Relaxed structures: amorphous As40S38.4Se21.6

A learned potential made each cell by melting and quenching, and set its density. DFT then relaxed only the atoms.

A cell of the glass (As32S31Se17), relaxed in r2SCAN-D3:
80
Lattice="13.1568 0 0 0 13.1568 0 0 0 13.1568" pbc="T T T"
S 6.189 3.748 0.179
As 7.587 5.559 0.199
Se 11.839 9.951 0.308
S 9.477 1.817 0.479
As 7.316 9.258 0.566
S 12.573 1.003 0.804
S 9.269 8.175 0.95
As 10.227 11.698 0.88
S 0.068 4.751 1.659
Se 4.82 11.994 1.773
As 11.119 2.322 1.9
As 2.447 12.382 1.925
Se 8.87 4.865 2.128
S 2.089 7.601 2.226
S 5.464 6.626 2.392
As 4.124 8.446 2.399
S 2.33 1.426 2.662
As 8.889 7.138 2.981
Se 6.959 2.155 3.18
As 1.664 4.846 3.294
As 8.088 0.106 3.406
S 11.055 6.847 3.583
As 11.675 11.975 3.867
Se 10.339 0.877 4.145
S 1.361 6.939 4.121
Se 9.968 10.292 4.135
S 2.23 11.613 4.073
As 11.902 8.8 4.287
As 1.59 0.608 4.636
As 5.59 6.237 4.628
S 4.646 4.163 4.734
S 0.317 3.645 4.773
As 5.707 9.572 4.945
S 7.584 5.266 5.289
As 6.596 3.236 5.389
Se 5.588 12.051 5.372
S 7.7 12.56 5.526
S 3.363 1.41 5.812
S 12.327 12.093 6.039
S 7.564 8.887 6.091
S 0.29 4.696 6.524
As 0.411 10.199 6.501
S 11.962 8.601 6.585
S 4.136 9.463 6.576
As 3.706 7.25 6.906
As 2.229 4.149 7.598
As 3.096 0.635 7.923
S 5.589 6.669 8.019
S 5.199 1.514 8.211
As 6.796 8.6 8.201
As 9.905 11.419 8.17
S 10.35 0.5 8.391
As 8.105 0.839 8.382
Se 8.866 7.457 8.631
S 0.479 11.045 8.617
Se 2.141 7.875 8.688
S 7.735 11.776 8.754
Se 1.583 2.225 8.896
As 1.871 5.665 9.598
As 12.458 9.626 9.924
S 12.795 5.839 10.012
Se 4.999 4.301 10.084
S 10.491 10.708 10.254
As 5.386 1.971 10.435
Se 7.8 1.762 10.59
As 9.078 7.59 11.034
As 3.032 11.775 11.018
S 5.264 11.598 11.282
Se 8.867 5.194 11.372
Se 12.796 4.234 11.534
Se 6.817 8.283 11.554
As 0.073 11.013 11.855
S 2.921 0.451 12.391
As 4.592 5.021 12.36
Se 2.166 9.996 12.442
As 10.904 0.391 12.509
Se 8.225 11.322 12.779
As 5.142 0.071 12.898
As 1.274 5.303 12.996
S 2.91 3.729 13.138

A cell of the glass (As32S30Se17), relaxed in r2SCAN-D3:
79
Lattice="13.1018 0 0 0 13.1018 0 0 0 13.1018" pbc="T T T"
Se 9.421 2.108 0.09
S 3.938 12.826 0.108
Se 12.165 12.792 0.256
As 7.105 4.179 0.393
As 9.846 12.036 0.365
Se 9.223 5.507 0.485
S 9.999 9.769 0.804
Se 0.675 8.369 0.881
As 5.713 0.815 1.034
As 7.77 7.18 1.764
Se 2.136 1.859 1.855
As 10.304 3.65 1.875
S 6.114 5.665 1.878
As 2.741 8.884 1.98
Se 6.641 12.212 2.478
As 2.499 4.097 2.737
S 2.139 10.935 2.693
S 0.372 4.912 2.764
S 8.578 2.93 3.074
As 9.761 9.97 3.068
S 10.193 12.219 3.27
S 11.89 9.435 3.696
S 5.428 8.476 3.922
As 12.333 11.667 3.933
As 3.794 6.871 4.172
Se 12.188 1.994 4.269
S 5.515 2.129 4.253
Se 10.59 5.605 4.313
As 3.659 11.251 4.383
As 7.082 0.498 4.508
As 8.513 4.649 4.684
As 13.015 4.209 4.863
S 2.603 0.06 4.975
Se 2.496 3.69 5.1
S 2.079 7.845 5.284
As 6.645 7.397 5.526
S 5.091 5.77 5.713
As 2.04 10.043 5.86
As 4.302 1.223 5.968
S 5.875 12.638 6.162
As 10.983 1.477 6.339
S 9.662 10.961 6.381
As 11.945 11.164 6.401
S 8.244 3.554 6.748
S 9.579 8.966 6.867
S 5.99 8.681 7.302
S 12.346 0.031 7.417
S 11.731 3.209 7.57
S 2.896 10.272 7.94
As 9.739 3.981 8.399
Se 0.744 7.805 8.507
As 6.141 6.94 8.722
As 0.816 10.179 8.906
As 8.901 9.2 9.034
As 2.177 2.26 9.237
Se 1.823 4.675 9.291
S 8.346 7.044 9.348
As 11.731 7.106 9.383
S 4.602 13.085 9.543
S 9.109 2.146 9.629
Se 4.569 2.182 9.696
S 10.906 9.083 10.111
Se 4.896 8.233 10.315
As 11.672 0.017 11.036
S 1.245 10.443 11.108
As 10.731 2.402 11.179
S 9.767 11.923 11.162
As 0.491 4.487 11.344
Se 1.414 1.508 11.407
Se 6.231 4.881 11.412
As 5.263 12.11 11.489
Se 12.449 6.627 11.655
As 1.921 8.429 11.913
S 6.852 0.456 12.182
As 5.219 6.961 12.352
As 2.998 2.663 12.842
S 2.137 4.851 12.846
Se 7.166 8.3 12.862
S 3.732 9.33 13.095

A cell of the glass (As32S31Se18), relaxed in r2SCAN-D3:
81
Lattice="13.219 0 0 0 13.219 0 0 0 13.219" pbc="T T T"
S 6.704 8.002 0.119
S 5.842 13.068 0.128
S 0.468 5.615 0.191
As 2.702 5.803 0.207
S 9.577 9.885 0.36
Se 3.118 8.145 0.747
As 3.654 0.264 0.867
As 10.295 7.81 0.929
As 7.471 9.891 1.146
As 7.066 1.352 1.308
S 8.817 13.108 1.412
Se 12.54 8.516 1.493
As 10.873 0.909 1.609
As 5.155 7.216 1.63
S 10.325 3.112 1.791
As 0.014 5.319 2.409
Se 0.795 3.029 2.731
S 4.313 3.325 2.941
S 0.541 11.267 2.888
Se 3.681 12.21 2.925
As 11.747 10.286 2.992
As 7.813 8.409 3.112
S 7.455 4.745 3.178
S 1.881 6.083 3.444
S 5.526 8.549 3.423
S 11.169 0.345 3.786
As 0.222 0.047 3.909
As 2.423 3.985 4.177
Se 10.461 6.568 4.289
As 5.59 4.481 4.413
As 4.843 0.365 4.511
S 8.722 9.887 4.525
As 8.177 2.018 4.844
As 8.591 5.348 5.119
Se 12.215 9.382 5.19
S 9.814 3.486 5.429
S 3.181 1.353 5.75
As 10.096 8.453 5.757
S 6.425 2.979 5.952
Se 4.934 11.718 6.074
S 13.137 12.773 6.153
S 1.533 11.575 6.45
Se 8.661 0.371 6.509
S 13.167 4.271 6.639
As 3.229 12.917 7.292
As 5.261 5.886 7.585
Se 7.426 9.099 7.638
As 12.226 2.625 7.91
Se 4.002 7.822 8.152
As 8.459 1.87 8.408
S 12.173 7.236 8.443
As 0.482 8.997 8.518
As 7.062 11.269 8.531
As 0.291 5.443 8.593
Se 4.288 4.002 8.743
S 0.756 1.375 8.779
Se 11.918 10.576 8.841
S 7.129 5.954 8.9
S 11.932 4.114 9.603
S 6.827 0.861 9.653
S 10.066 0.949 9.701
As 7.355 8.003 9.737
Se 4.939 10.87 9.751
As 4.907 8.557 10.271
Se 8.51 10.966 10.461
Se 3.514 1.469 10.583
As 1.385 2.617 10.555
S 1.025 9.111 10.74
As 4.696 4.836 10.931
As 8.419 0.081 11.09
S 2.677 5.866 11.173
As 12.108 9.784 11.15
As 1.115 12.555 11.579
Se 10.64 6.816 11.975
S 4.291 2.881 12.081
S 12.436 11.62 12.406
Se 0.461 1.457 12.476
S 9.059 5.354 12.484
Se 7.585 2.801 12.619
As 9.942 3.291 12.747
S 2.7 11.725 13.069

A cell of the glass (As32S31Se17), relaxed in r2SCAN-D3:
80
Lattice="13.1568 0 0 0 13.1568 0 0 0 13.1568" pbc="T T T"
As 5.326 1.253 0.087
S 3.091 6.08 0.265
As 12.134 7.781 0.442
Se 9.374 10.251 0.396
S 9.411 1.388 0.614
S 2.528 7.997 0.646
S 3.107 0.967 0.65
As 12.809 11.156 0.775
Se 6.192 7.237 1.092
As 2.945 12.017 1.31
S 6.311 12.892 1.44
Se 10.33 6.659 1.562
As 11.37 0.958 1.659
As 7.439 5.343 1.819
S 12.71 9.32 2.02
S 0.887 12.325 2.288
Se 5.606 3.926 2.427
Se 11.95 3.098 2.646
As 6.959 8.629 2.924
As 5.464 0.408 3.543
As 6.952 2.378 3.697
Se 4.867 9.473 3.814
Se 2.742 2.83 3.924
As 1.626 4.975 3.885
As 10.341 3.444 4.418
S 7.261 6.878 4.402
S 10.949 5.528 4.895
S 6.845 12.637 4.949
S 0.055 7.509 5.034
Se 9.557 9.406 4.973
As 10.485 11.622 5.057
As 1.304 1.332 5.157
Se 2.666 12.464 5.26
Se 3.08 5.888 5.622
As 13.101 5.359 5.722
S 12.636 11.15 5.683
S 6.396 3.03 5.834
As 2.103 8.108 5.767
As 6.194 10.016 5.773
S 11.385 2.364 6.159
As 6.272 7.41 6.365
As 8.022 1.819 6.854
S 1.779 2.306 7.137
S 10.034 12.242 7.217
As 3.889 12.737 7.334
As 8.935 9.387 7.365
Se 4.555 10.411 7.49
S 8.138 7.314 7.658
As 10.922 3.837 7.829
As 11.953 11.202 7.865
Se 1.725 8.299 8.166
As 0.183 1.141 8.266
S 8.764 3.455 8.344
Se 11.092 8.972 8.314
S 6.935 0.52 8.404
S 2.229 11.979 8.827
As 1.901 6.059 8.986
S 4.982 3.101 9.197
S 12.278 2.768 9.441
Se 4.184 6.473 9.667
S 1.592 0.438 9.911
As 6.572 1.811 10.202
S 7.51 10.625 10.361
Se 10.233 12.681 10.708
S 0.693 6.729 10.824
As 4.584 4.471 10.937
S 5.341 0.167 11.23
S 2.427 3.675 11.198
S 9.614 7.36 11.24
S 6.58 9.159 11.396
As 10.475 1.732 11.769
As 3.134 9.054 11.87
As 10.764 9.134 11.929
As 8.426 11.916 12.085
As 1.221 5.156 12.377
Se 1.815 11.09 12.391
As 10 5.516 12.616
S 5.079 9.987 12.609
Se 12.659 1.413 12.826
S 7.934 4.638 12.842

A cell of the glass (As32S31Se17), relaxed in r2SCAN-D3:
80
Lattice="13.1568 0 0 0 13.1568 0 0 0 13.1568" pbc="T T T"
As 3.189 0.457 0.181
As 6.43 11.36 0.23
As 3.827 9.287 0.465
S 2.14 10.809 0.683
S 5.303 6.2 0.975
Se 2.191 2.28 1.235
S 8.598 4.981 1.253
As 7.405 6.955 1.333
Se 9.871 10.982 1.291
S 5.612 9.893 1.786
S 10.552 7.594 2.216
As 0.557 10.071 2.254
S 4.571 0.077 2.451
S 1.697 6.862 2.517
S 12.679 4.44 2.925
As 9.559 9.407 3.117
As 9.461 5.766 3.186
Se 0.655 12.252 3.216
As 3.527 1.766 3.352
Se 10.255 2.207 3.353
S 5.213 3.321 3.36
As 2.389 8.861 3.461
Se 7.357 6.859 3.75
S 7.539 0.67 3.862
As 4.273 5.262 4.076
As 0.711 5.871 4.256
Se 11.547 9.781 4.494
As 11.81 12.183 4.585
As 11.812 3.37 4.71
S 2.329 4.272 4.698
As 6.301 12.148 4.748
S 0.258 1.72 4.937
As 9.074 1.42 5.324
Se 5.072 9.271 5.262
Se 1.589 8.72 5.699
Se 7.8 3.396 5.913
S 7.973 11.315 6.114
S 5.091 5.515 6.195
S 5.115 0.204 6.281
As 3.091 12.295 6.307
As 7.219 9.214 6.47
S 9.583 6.233 6.553
Se 12.651 11.987 6.835
As 4.097 3.606 6.985
As 3.618 8.841 7.126
As 0.164 1.134 7.15
S 2.355 0.817 7.647
As 8.902 4.452 7.801
Se 11.047 3.344 7.956
As 10.162 7.927 7.971
S 3.273 10.858 8.07
S 2.353 4.454 8.206
S 12.235 7.228 8.551
S 6.513 9.406 8.623
Se 5.528 3.598 9.002
S 8.795 1.115 9.228
As 6.997 7.256 9.209
As 3.956 5.447 9.43
As 13.096 9.167 9.391
S 9.172 7.351 9.919
As 10.489 2.332 10.092
S 11.984 0.648 10.202
Se 1.837 7.957 10.271
S 6.01 13.095 10.439
Se 9.015 11.202 10.84
As 8.11 0.281 11.221
S 0.566 3.475 11.163
S 6.057 7.555 11.223
As 4.918 1.697 11.436
S 12.157 9.36 11.48
S 1.639 0.18 11.621
Se 3.456 4.966 11.728
Se 4.685 10.702 11.843
As 13.045 1.474 12.06
As 5.802 5.382 12.115
S 12.113 6.161 12.118
As 0.459 7.857 12.315
S 0.106 4.63 12.834
As 8.417 9.938 12.755
Se 6.363 2.504 12.936

A cell of the glass (As32S30Se17), relaxed in r2SCAN-D3:
79
Lattice="13.1018 0 0 0 13.1018 0 0 0 13.1018" pbc="T T T"
As 12.529 3.142 0.142
As 8.386 12.567 0.294
S 4.418 1.467 1.027
S 1.496 3.143 1.04
Se 2.418 7.61 1.066
S 11.499 1.39 1.236
S 9.272 8.027 1.272
S 1.157 12.371 1.449
S 11.335 4.556 1.478
S 6.033 10.203 1.536
As 6.559 1.848 1.725
As 10.104 2.844 2.331
Se 12.533 9.236 2.449
S 8.721 12.014 2.412
As 12.381 11.692 2.533
As 7.627 7.325 2.637
As 4.938 11.752 2.827
As 1.689 8.765 3.061
As 0.745 2.728 3.162
As 1.819 0.354 3.34
S 5.788 3.355 3.257
As 6.998 0.003 3.419
S 8.635 5.4 3.478
S 10.412 6.16 4.136
Se 0.891 6.739 4.132
As 2.983 5.547 4.364
S 8.172 8.658 4.355
Se 11.033 2.193 4.532
S 0.228 12.318 4.514
S 2.361 3.373 4.635
S 4.947 10.432 4.683
As 6.937 2.914 5.167
As 9.467 7.396 5.803
As 3.232 11.457 5.799
S 9.049 11.382 5.897
Se 11.414 8.795 6.076
Se 5.37 1.371 6.248
S 6.426 4.884 6.171
As 10.506 3.715 6.353
S 12.243 5.163 6.366
S 3.093 6.026 6.586
Se 1.829 9.653 6.634
Se 8.959 0.337 6.661
S 5.934 8.24 6.933
As 4.542 4.458 7.403
As 10.402 10.447 7.496
As 6.879 0.437 7.88
As 0.322 4.021 7.95
S 4.152 11.66 7.875
Se 11.665 2.355 8.023
As 6.912 9.902 8.156
As 4.495 7.969 8.645
S 8.974 9.068 8.63
S 0.762 12.33 8.708
As 2.322 10.649 8.798
S 7.675 2.313 8.875
Se 2.765 1.976 9.237
As 0.797 7.088 9.316
Se 4.992 5.684 9.39
S 12.833 5.165 9.868
Se 12.455 8.887 9.906
S 5.899 9.112 10.044
Se 10.046 12.899 10.299
As 1.311 0.5 10.486
As 8.109 1.202 10.843
As 7.994 4.874 10.985
Se 9.772 6.478 11.122
S 2.209 7.181 11.118
Se 3.532 2.919 11.213
Se 3.126 12.298 11.521
As 4.746 0.955 11.939
Se 9.254 3.015 11.918
As 9.763 11.055 11.862
As 1.754 9.025 12.346
As 8.135 7.746 12.389
As 12.332 8.817 12.387
S 11.946 11.077 12.485
S 6.893 5.856 12.742
S 6.41 11.349 13
